Relaxed structures from a DFT study of Mg on Ga's site in free-standing monolayer GaSe

They can include metastable forms and reference structures, such as a clean host or a free molecule. Learned potentials proposed many of the starting structures, and made any amorphous part.

A slab (Ga71MgSe72, charge -1), relaxed in HSE06:
144
Lattice="22.6561 0 0 -11.328 19.6207 0 0 0 21" pbc="T T F"
Se 0 2.182 8.005
Se 7.543 2.181 8.039
Se 11.328 2.181 8.035
Se 15.112 2.181 8.038
Se 5.66 5.443 8.039
Se 9.439 5.45 8.034
Se 13.217 5.45 8.034
Se 16.996 5.443 8.038
Se -3.775 8.72 8.029
Se 0 8.718 8.036
Se 3.775 8.72 8.029
Se 7.552 8.72 8.035
Se 11.328 8.722 8.034
Se 15.103 8.72 8.034
Se -5.664 11.992 8.029
Se -1.888 11.99 8.032
Se 1.889 11.99 8.032
Se 5.664 11.992 8.029
Se 9.445 11.998 8.039
Se 13.211 11.998 8.038
Se -3.778 15.262 8.036
Se 0 15.261 8.032
Se 3.778 15.262 8.036
Se -9.439 18.53 8.005
Se -1.889 18.53 8.029
Se 1.889 18.53 8.029
Se 9.439 18.53 8.005
Se 3.755 2.168 8.092
Se 18.901 2.168 8.092
Se -1.888 5.441 8.063
Se 1.887 5.441 8.063
Se -7.56 15.266 8.063
Se 7.56 15.266 8.063
Se 11.328 15.285 8.092
Se -5.672 18.535 8.063
Se 5.672 18.535 8.063
Ga 7.55 -0.001 9.191
Ga 15.106 -0.001 9.191
Ga -1.834 3.245 9.226
Ga 1.834 3.245 9.225
Ga 5.649 3.261 9.204
Ga 9.433 3.266 9.185
Ga 13.222 3.267 9.185
Ga 17.007 3.262 9.204
Ga -3.774 6.539 9.191
Ga 0 6.537 9.202
Ga 3.773 6.539 9.191
Ga 7.545 6.536 9.186
Ga 11.328 6.54 9.184
Ga 15.11 6.536 9.185
Ga -5.661 9.812 9.18
Ga -1.888 9.808 9.184
Ga 1.888 9.808 9.184
Ga 5.66 9.813 9.181
Ga 9.44 9.818 9.186
Ga 13.216 9.818 9.185
Ga -7.552 13.083 9.19
Ga -3.778 13.082 9.183
Ga 0 13.081 9.181
Ga 3.778 13.082 9.184
Ga 7.552 13.084 9.191
Ga 11.328 13.098 9.204
Ga -9.435 16.41 9.225
Ga -5.667 16.353 9.201
Ga -1.89 16.352 9.184
Ga 1.89 16.352 9.184
Ga 5.667 16.353 9.201
Ga 9.435 16.411 9.225
Ga -7.601 19.587 9.225
Ga 0 19.617 9.181
Ga 7.601 19.587 9.224
Ga 0 0 9.342
Ga 9.435 3.268 11.642
Ga 13.221 3.268 11.641
Ga 7.547 6.537 11.642
Ga 11.328 6.54 11.639
Ga 15.109 6.537 11.641
Ga -3.78 6.552 11.643
Ga 3.779 6.552 11.643
Ga -5.661 9.813 11.636
Ga -1.888 9.811 11.64
Ga 1.888 9.811 11.641
Ga 5.66 9.813 11.637
Ga 9.44 9.816 11.642
Ga 13.215 9.816 11.641
Ga -7.543 13.072 11.643
Ga -3.775 13.08 11.64
Ga 0 13.081 11.637
Ga 3.775 13.08 11.641
Ga 7.544 13.072 11.643
Ga -1.887 16.35 11.64
Ga 1.887 16.351 11.641
Ga -3.764 19.618 11.643
Ga 0 19.617 11.637
Ga 3.764 19.618 11.643
Ga -1.837 3.267 11.694
Ga 1.837 3.267 11.693
Ga 5.651 3.263 11.657
Ga 17.004 3.263 11.656
Ga 0 6.545 11.658
Ga 11.328 13.095 11.657
Ga -5.66 16.348 11.657
Ga 5.66 16.348 11.657
Ga -9.418 16.396 11.694
Ga 9.418 16.396 11.694
Ga -7.58 19.579 11.693
Ga 7.58 19.578 11.693
Mg 0 0 11.989
Se 3.771 2.177 12.801
Se 7.556 2.179 12.8
Se 11.328 2.179 12.788
Se 15.099 2.179 12.799
Se 18.885 2.177 12.801
Se -1.908 5.487 12.801
Se 1.907 5.486 12.8
Se 5.665 5.455 12.8
Se 9.441 5.451 12.791
Se 13.215 5.451 12.791
Se 16.99 5.455 12.799
Se -3.78 8.732 12.796
Se 0 8.736 12.799
Se 3.78 8.732 12.796
Se 7.551 8.721 12.788
Se 11.328 8.719 12.791
Se 15.105 8.721 12.787
Se -5.656 11.981 12.795
Se -1.886 11.992 12.79
Se 1.886 11.992 12.79
Se 5.656 11.981 12.796
Se 9.437 11.987 12.8
Se 13.219 11.987 12.799
Se -7.53 15.226 12.8
Se 7.531 15.226 12.8
Se -3.763 15.253 12.798
Se 0 15.258 12.79
Se 3.763 15.253 12.799
Se 11.328 15.266 12.801
Se -5.623 18.53 12.8
Se -1.876 18.528 12.796
Se 1.876 18.528 12.796
Se 5.623 18.53 12.8
Se 0 2.356 12.995
Se -9.288 18.443 12.995
Se 9.288 18.443 12.995

A slab (Ga71MgSe72, charge +1), relaxed in r2SCAN+rVV10:
144
Lattice="22.5035 0 0 -11.2517 19.4886 0 0 0 21" pbc="T T F"
Se 3.765 2.176 8.093
Se 7.506 2.171 8.07
Se 11.252 2.168 8.062
Se 14.998 2.17 8.075
Se 18.737 2.175 8.1
Se -0.001 2.298 8.144
Se -1.882 5.417 8.102
Se 1.881 5.417 8.101
Se 5.632 5.417 8.073
Se 9.379 5.416 8.061
Se 13.124 5.415 8.062
Se 16.871 5.415 8.075
Se -3.751 8.665 8.057
Se 0.001 8.654 8.077
Se 3.751 8.666 8.059
Se 7.502 8.661 8.063
Se 11.251 8.658 8.061
Se 15 8.66 8.062
Se -5.621 11.906 8.054
Se -1.874 11.908 8.063
Se 1.877 11.909 8.066
Se 5.623 11.907 8.058
Se 9.377 11.903 8.073
Se 13.124 11.902 8.071
Se -7.501 15.15 8.091
Se 11.249 15.14 8.093
Se -3.755 15.16 8.07
Se 0.002 15.157 8.063
Se 3.758 15.161 8.077
Se 7.501 15.151 8.101
Se -9.263 18.34 8.134
Se 9.261 18.341 8.144
Se -5.619 18.41 8.09
Se -1.87 18.404 8.054
Se 1.872 18.404 8.058
Se 5.62 18.41 8.103
Ga -0.001 0 8.477
Ga 7.534 0.008 9.231
Ga 11.252 0.003 9.221
Ga 14.969 0.008 9.24
Ga 9.387 3.257 9.228
Ga 13.116 3.257 9.23
Ga 3.774 6.521 9.239
Ga 7.514 6.502 9.23
Ga 11.251 6.496 9.226
Ga 14.989 6.501 9.23
Ga 18.729 6.521 9.24
Ga -1.878 9.746 9.229
Ga 1.879 9.747 9.23
Ga 5.628 9.743 9.224
Ga 9.378 9.731 9.23
Ga 13.125 9.731 9.228
Ga 16.875 9.743 9.221
Ga -3.749 12.988 9.225
Ga 0.001 12.992 9.226
Ga 3.751 12.988 9.23
Ga 7.491 12.96 9.239
Ga 15.012 12.96 9.231
Ga -1.87 16.242 9.225
Ga 1.872 16.242 9.229
Ga 3.851 0.062 9.31
Ga 18.652 0.064 9.322
Ga 1.98 3.304 9.319
Ga 5.662 3.27 9.251
Ga 16.84 3.27 9.256
Ga 20.523 3.305 9.322
Ga 0 6.508 9.263
Ga 11.251 12.95 9.251
Ga 9.381 16.122 9.319
Ga 13.123 16.122 9.31
Ga -5.615 16.234 9.251
Ga 5.615 16.234 9.263
Ga 3.826 0.012 11.737
Ga 7.547 0.004 11.661
Ga 11.252 0.002 11.653
Ga 14.957 0.004 11.67
Ga 18.678 0.012 11.749
Ga 1.922 3.306 11.746
Ga 5.651 3.261 11.686
Ga 9.387 3.257 11.66
Ga 13.117 3.257 11.662
Ga 16.852 3.263 11.692
Ga 20.58 3.307 11.749
Ga 0 6.517 11.693
Ga 3.776 6.533 11.669
Ga 7.514 6.5 11.662
Ga 11.252 6.496 11.659
Ga 14.989 6.5 11.662
Ga 18.727 6.533 11.669
Ga 5.628 9.743 11.656
Ga 9.38 9.731 11.662
Ga 13.124 9.731 11.66
Ga 16.876 9.743 11.653
Ga -1.88 9.751 11.661
Ga 1.879 9.751 11.663
Ga -3.747 12.985 11.657
Ga 0 12.993 11.656
Ga 3.747 12.986 11.662
Ga 7.483 12.952 11.669
Ga 11.253 12.965 11.686
Ga 15.022 12.95 11.661
Ga -5.607 16.229 11.681
Ga -1.867 16.241 11.657
Ga 1.867 16.241 11.661
Ga 5.608 16.23 11.693
Ga 9.35 16.171 11.746
Ga 13.155 16.169 11.737
Mg 0.002 0 12.653
Se 7.521 2.167 12.827
Se 11.251 2.165 12.82
Se 14.982 2.168 12.833
Se 5.638 5.427 12.831
Se 9.382 5.416 12.825
Se 13.121 5.417 12.826
Se 16.865 5.43 12.833
Se 1.91 5.48 12.849
Se -3.759 8.684 12.83
Se 0 8.683 12.83
Se 3.759 8.682 12.83
Se 7.501 8.662 12.821
Se 11.252 8.656 12.825
Se 15.003 8.662 12.82
Se -5.612 11.893 12.826
Se -1.873 11.913 12.82
Se 1.871 11.912 12.822
Se 5.613 11.892 12.83
Se 9.371 11.892 12.831
Se 13.136 11.892 12.828
Se -7.459 15.093 12.84
Se -3.734 15.148 12.823
Se 3.732 15.147 12.831
Se 7.461 15.094 12.85
Se -0.001 15.154 12.82
Se -5.549 18.401 12.84
Se -1.853 18.403 12.826
Se 1.852 18.403 12.83
Se 3.78 2.179 12.879
Se 18.723 2.183 12.886
Se 0 2.432 12.946
Se -1.91 5.482 12.851
Se 11.254 15.126 12.879
Se -9.143 18.271 12.936
Se 9.146 18.273 12.946
Se 5.549 18.402 12.851

A slab (Ga71MgSe72, charge +1), relaxed in rev-vdW-DF2:
144
Lattice="22.7553 0 0 -11.3777 19.7067 0 0 0 21" pbc="T T F"
Se 7.592 2.194 8.034
Se 11.378 2.191 8.023
Se 15.164 2.194 8.034
Se 5.697 5.477 8.034
Se 9.485 5.476 8.022
Se 13.271 5.475 8.022
Se 17.059 5.477 8.034
Se -3.793 8.763 8.019
Se 0 8.752 8.037
Se 3.794 8.763 8.019
Se 7.587 8.757 8.023
Se 11.378 8.755 8.023
Se 15.169 8.757 8.023
Se -5.685 12.04 8.019
Se -1.896 12.043 8.027
Se 1.897 12.043 8.027
Se 5.686 12.04 8.019
Se 9.483 12.035 8.034
Se 13.273 12.035 8.034
Se -3.798 15.331 8.037
Se 0 15.327 8.027
Se 3.799 15.331 8.037
Se -1.892 18.61 8.019
Se 1.892 18.61 8.02
Se 3.811 2.2 8.058
Se 18.945 2.2 8.059
Se 0 2.33 8.09
Se -1.902 5.476 8.062
Se 1.903 5.476 8.062
Se -7.586 15.32 8.062
Se 7.587 15.321 8.062
Se 11.378 15.306 8.059
Se -9.36 18.541 8.089
Se 9.36 18.541 8.091
Se -5.683 18.616 8.062
Se 5.684 18.616 8.063
Ga 0 0 8.441
Ga 7.619 0.009 9.218
Ga 11.378 0.003 9.204
Ga 15.137 0.009 9.219
Ga 5.729 3.307 9.233
Ga 9.493 3.293 9.21
Ga 13.263 3.293 9.21
Ga 17.027 3.307 9.233
Ga 0 6.581 9.241
Ga 3.817 6.593 9.218
Ga 7.599 6.574 9.21
Ga 11.378 6.569 9.207
Ga 15.157 6.574 9.21
Ga 18.938 6.593 9.218
Ga 9.484 9.839 9.21
Ga 13.272 9.839 9.21
Ga -1.899 9.856 9.21
Ga 1.9 9.856 9.21
Ga 5.692 9.852 9.204
Ga 17.064 9.851 9.204
Ga -3.792 13.133 9.21
Ga 0 13.138 9.208
Ga 3.793 13.133 9.21
Ga 7.577 13.104 9.218
Ga 11.378 13.092 9.233
Ga 15.179 13.104 9.218
Ga -5.677 16.416 9.241
Ga -1.892 16.424 9.21
Ga 1.893 16.424 9.21
Ga 5.678 16.416 9.241
Ga 3.892 0.063 9.3
Ga 18.865 0.064 9.301
Ga 2.001 3.338 9.3
Ga 20.755 3.338 9.3
Ga 9.488 16.304 9.301
Ga 13.268 16.304 9.3
Ga 7.63 0.005 11.675
Ga 11.378 0.003 11.663
Ga 15.127 0.005 11.675
Ga 5.717 3.3 11.695
Ga 9.493 3.294 11.669
Ga 13.264 3.294 11.669
Ga 17.04 3.3 11.695
Ga 0 6.59 11.697
Ga 3.819 6.605 11.675
Ga 7.599 6.573 11.669
Ga 11.378 6.569 11.666
Ga 15.157 6.573 11.669
Ga 18.937 6.605 11.675
Ga 9.485 9.839 11.669
Ga 13.271 9.839 11.669
Ga -1.9 9.86 11.669
Ga 1.901 9.86 11.669
Ga 5.692 9.852 11.662
Ga 17.064 9.852 11.663
Ga -3.789 13.131 11.669
Ga 0 13.138 11.665
Ga 3.789 13.131 11.669
Ga 7.568 13.097 11.675
Ga 11.378 13.106 11.695
Ga 15.188 13.097 11.675
Ga -5.67 16.411 11.697
Ga -1.888 16.422 11.669
Ga 1.889 16.422 11.669
Ga 5.67 16.411 11.698
Ga 3.862 0.011 11.754
Ga 18.894 0.011 11.755
Ga 1.942 3.339 11.755
Ga 20.815 3.339 11.755
Ga 9.457 16.356 11.755
Ga 13.299 16.356 11.755
Mg 0 0.001 12.647
Se 11.378 2.189 12.848
Se 7.585 8.758 12.848
Se 15.171 8.758 12.848
Se -1.893 12.045 12.849
Se 1.894 12.045 12.849
Se 0 15.324 12.849
Se 3.824 2.207 12.908
Se 7.605 2.193 12.858
Se 15.151 2.193 12.858
Se 18.933 2.207 12.908
Se -1.93 5.539 12.874
Se 1.931 5.539 12.873
Se 5.702 5.49 12.858
Se 9.487 5.477 12.852
Se 13.269 5.477 12.852
Se 17.054 5.49 12.858
Se -3.801 8.778 12.856
Se 0 8.779 12.857
Se 3.802 8.779 12.856
Se 11.378 8.752 12.852
Se -5.676 12.025 12.856
Se 5.676 12.025 12.856
Se 9.475 12.024 12.858
Se 13.281 12.024 12.858
Se -7.545 15.265 12.874
Se -3.775 15.317 12.857
Se 3.775 15.317 12.857
Se 7.546 15.265 12.874
Se 11.378 15.292 12.908
Se -5.615 18.609 12.873
Se -1.874 18.609 12.856
Se 1.875 18.609 12.856
Se 5.616 18.609 12.874
Se 0.001 2.455 12.981
Se -9.252 18.479 12.979
Se 9.252 18.479 12.981

A slab (Ga71MgSe72, net moment 1 μB), relaxed in rev-vdW-DF2:
144
Lattice="22.7553 0 0 -11.3777 19.7067 0 0 0 21" pbc="T T F"
Se 11.377 2.191 8.046
Se 9.482 5.474 8.048
Se 13.273 5.474 8.047
Se -3.792 8.76 8.044
Se 3.793 8.759 8.044
Se 7.586 8.756 8.047
Se 11.378 8.757 8.047
Se 15.169 8.757 8.046
Se -5.687 12.04 8.042
Se -1.896 12.042 8.045
Se 1.896 12.042 8.045
Se 5.687 12.04 8.04
Se 0 15.326 8.044
Se -1.894 18.611 8.041
Se 1.894 18.611 8.04
Se 0 2.227 8.132
Se 3.79 2.189 8.09
Se 7.584 2.191 8.053
Se 15.171 2.192 8.053
Se 18.966 2.189 8.085
Se -1.897 5.476 8.07
Se 1.898 5.476 8.066
Se 5.69 5.472 8.055
Se 17.066 5.472 8.054
Se 0 8.754 8.056
Se 9.483 12.041 8.051
Se 13.272 12.042 8.051
Se -7.583 15.324 8.06
Se -3.795 15.328 8.052
Se 3.795 15.328 8.051
Se 7.583 15.323 8.06
Se 11.378 15.329 8.082
Se -9.448 18.593 8.125
Se -5.686 18.612 8.062
Se 5.686 18.612 8.06
Se 9.448 18.592 8.123
Ga 7.597 0.001 9.231
Ga 11.378 0 9.221
Ga 15.159 0.001 9.229
Ga 5.699 3.29 9.247
Ga 9.483 3.286 9.228
Ga 13.272 3.286 9.227
Ga 17.059 3.288 9.244
Ga -3.8 6.578 9.235
Ga 0.001 6.571 9.249
Ga 3.8 6.577 9.234
Ga 7.588 6.569 9.23
Ga 11.378 6.568 9.227
Ga 15.168 6.569 9.228
Ga -5.689 9.852 9.223
Ga -1.898 9.854 9.227
Ga 1.899 9.854 9.228
Ga 5.689 9.853 9.223
Ga 9.483 9.85 9.228
Ga 13.273 9.85 9.227
Ga -7.581 13.127 9.229
Ga -3.792 13.135 9.225
Ga 0 13.137 9.224
Ga 3.793 13.135 9.224
Ga 7.581 13.126 9.228
Ga 11.378 13.127 9.241
Ga -5.686 16.42 9.242
Ga -1.894 16.424 9.224
Ga 1.895 16.423 9.224
Ga 5.686 16.42 9.242
Ga 11.377 19.703 9.201
Ga 3.833 0.008 9.287
Ga 18.922 0.01 9.283
Ga 1.925 3.314 9.289
Ga 20.829 3.313 9.293
Ga 9.47 16.382 9.281
Ga 13.286 16.381 9.283
Ga 7.61 -0.001 11.687
Ga 11.378 0 11.678
Ga 15.147 -0.002 11.686
Ga 1.902 3.323 11.746
Ga 5.695 3.289 11.705
Ga 9.484 3.287 11.686
Ga 13.272 3.287 11.685
Ga 17.061 3.287 11.702
Ga -3.803 6.59 11.692
Ga -0.001 6.58 11.708
Ga 3.804 6.589 11.69
Ga 7.589 6.569 11.688
Ga 11.378 6.569 11.685
Ga 15.166 6.569 11.686
Ga 9.483 9.85 11.685
Ga 13.273 9.849 11.685
Ga -5.689 9.852 11.68
Ga -1.899 9.858 11.685
Ga 1.899 9.857 11.685
Ga 5.69 9.853 11.68
Ga -7.573 13.117 11.686
Ga -3.79 13.133 11.683
Ga 0 13.138 11.681
Ga 3.79 13.133 11.682
Ga 7.572 13.117 11.685
Ga 11.377 13.13 11.699
Ga -9.451 16.395 11.741
Ga -5.679 16.416 11.701
Ga -1.891 16.422 11.682
Ga 1.891 16.422 11.682
Ga 5.679 16.416 11.701
Ga 9.451 16.398 11.739
Ga -7.547 19.694 11.744
Ga 7.548 19.692 11.741
Ga -1.903 3.324 11.751
Mg 0.002 0.003 12.034
Se 3.806 2.197 12.895
Se 7.596 2.189 12.87
Se 11.378 2.188 12.861
Se 15.16 2.188 12.868
Se 18.949 2.195 12.893
Se -1.92 5.527 12.892
Se 1.92 5.525 12.889
Se 5.695 5.483 12.872
Se 9.484 5.475 12.867
Se 13.271 5.475 12.866
Se 17.061 5.482 12.87
Se -3.799 8.774 12.869
Se 0 8.775 12.869
Se 3.799 8.773 12.868
Se 7.585 8.759 12.863
Se 11.378 8.756 12.865
Se 15.17 8.758 12.862
Se -5.68 12.031 12.865
Se -1.894 12.045 12.863
Se 1.894 12.045 12.862
Se 5.679 12.031 12.866
Se 9.476 12.034 12.867
Se 13.279 12.034 12.867
Se -7.551 15.282 12.884
Se -3.778 15.319 12.865
Se 0 15.324 12.862
Se 3.779 15.319 12.864
Se 7.553 15.282 12.881
Se 11.377 15.312 12.889
Se 9.338 18.529 12.947
Se -5.632 18.605 12.885
Se -1.88 18.609 12.865
Se 1.881 18.609 12.865
Se 5.633 18.605 12.883
Se 0 2.359 12.96
Se -9.335 18.526 12.952

A slab (Ga71MgSe72, charge -1), relaxed in rev-vdW-DF2:
144
Lattice="22.7553 0 0 -11.3777 19.7067 0 0 0 21" pbc="T T F"
Se 0 2.181 7.981
Se 7.576 2.19 8.007
Se 11.377 2.19 8.004
Se 15.179 2.19 8.006
Se -1.895 5.464 8.033
Se 1.897 5.464 8.031
Se 5.685 5.466 8.007
Se 9.48 5.473 8.003
Se 13.275 5.474 8.002
Se 17.07 5.466 8.006
Se -3.791 8.758 7.998
Se 0.001 8.756 8.005
Se 3.792 8.758 7.999
Se 7.585 8.758 8.005
Se 11.378 8.76 8.003
Se 15.17 8.759 8.003
Se -5.689 12.045 7.999
Se -1.897 12.043 8.002
Se 1.897 12.043 8.003
Se 5.689 12.044 7.998
Se 9.486 12.05 8.007
Se 13.269 12.051 8.007
Se -7.593 15.333 8.033
Se -3.794 15.329 8.006
Se 0 15.328 8.003
Se 3.794 15.328 8.005
Se 7.593 15.332 8.031
Se -9.489 18.616 7.983
Se -5.698 18.617 8.033
Se -1.898 18.611 7.999
Se 1.897 18.611 7.998
Se 5.697 18.616 8.03
Se 9.489 18.616 7.981
Se 3.772 2.177 8.065
Se 18.984 2.179 8.058
Se 11.379 15.351 8.062
Ga 7.582 -0.001 9.186
Ga 15.173 -0.001 9.185
Ga -1.84 3.257 9.217
Ga 1.839 3.259 9.217
Ga 5.675 3.276 9.2
Ga 9.474 3.281 9.181
Ga 13.281 3.281 9.179
Ga 17.082 3.276 9.197
Ga -3.791 6.567 9.185
Ga 0.002 6.565 9.195
Ga 3.791 6.567 9.186
Ga 7.578 6.564 9.181
Ga 11.378 6.569 9.178
Ga 15.177 6.565 9.179
Ga -5.685 9.855 9.175
Ga -1.896 9.85 9.179
Ga 1.896 9.85 9.18
Ga 5.685 9.856 9.176
Ga 9.482 9.861 9.18
Ga 13.274 9.861 9.18
Ga -7.586 13.141 9.186
Ga -3.795 13.139 9.18
Ga 0 13.138 9.178
Ga 3.796 13.139 9.179
Ga 7.586 13.141 9.185
Ga 11.378 13.155 9.199
Ga -5.692 16.424 9.196
Ga -1.899 16.424 9.18
Ga 1.899 16.424 9.179
Ga 5.692 16.424 9.195
Ga -9.476 16.485 9.219
Ga 9.476 16.484 9.216
Ga -7.637 19.669 9.219
Ga 0 19.702 9.176
Ga 7.636 19.672 9.215
Ga 22.751 0.001 9.379
Ga 9.476 3.281 11.638
Ga 13.28 3.282 11.637
Ga -3.795 6.58 11.639
Ga 3.798 6.581 11.639
Ga 7.58 6.565 11.639
Ga 11.378 6.569 11.635
Ga 15.175 6.565 11.637
Ga -5.685 9.856 11.633
Ga -1.896 9.853 11.637
Ga 1.897 9.854 11.638
Ga 5.685 9.856 11.634
Ga 9.482 9.86 11.638
Ga 13.274 9.859 11.638
Ga -7.577 13.129 11.64
Ga -3.793 13.137 11.638
Ga 0 13.138 11.635
Ga 3.793 13.138 11.638
Ga 7.577 13.129 11.639
Ga -1.896 16.422 11.639
Ga 1.896 16.422 11.637
Ga -3.78 19.705 11.64
Ga 0 19.702 11.633
Ga 3.782 19.704 11.639
Ga -1.846 3.28 11.687
Ga 1.848 3.279 11.687
Ga 5.677 3.278 11.655
Ga 17.079 3.277 11.651
Ga -0.001 6.573 11.653
Ga 11.377 13.152 11.654
Ga -5.685 16.42 11.654
Ga 5.686 16.421 11.653
Ga -9.461 16.465 11.688
Ga 9.461 16.469 11.687
Ga -7.613 19.668 11.689
Ga 7.615 19.665 11.686
Mg 0.003 0.001 12.023
Se 3.788 2.187 12.827
Se 7.59 2.189 12.825
Se 11.379 2.188 12.81
Se 15.166 2.188 12.821
Se 18.968 2.187 12.822
Se -1.916 5.508 12.822
Se 1.916 5.508 12.819
Se 5.691 5.478 12.825
Se 9.483 5.475 12.813
Se 13.273 5.475 12.813
Se 17.066 5.478 12.82
Se -3.797 8.769 12.817
Se 0 8.772 12.821
Se 3.797 8.77 12.819
Se 7.584 8.759 12.81
Se 11.378 8.757 12.813
Se 15.172 8.759 12.809
Se -5.681 12.034 12.819
Se -1.895 12.044 12.813
Se 1.894 12.044 12.813
Se 5.681 12.034 12.818
Se 9.478 12.04 12.823
Se 13.277 12.039 12.823
Se -7.565 15.293 12.823
Se -3.78 15.32 12.822
Se 0 15.325 12.813
Se 3.781 15.321 12.821
Se 7.566 15.293 12.821
Se 11.377 15.332 12.825
Se -5.649 18.612 12.822
Se -1.884 18.61 12.819
Se 1.885 18.61 12.818
Se 5.65 18.612 12.821
Se 0 2.367 13.018
Se -9.327 18.522 13.019
Se 9.33 18.525 13.015
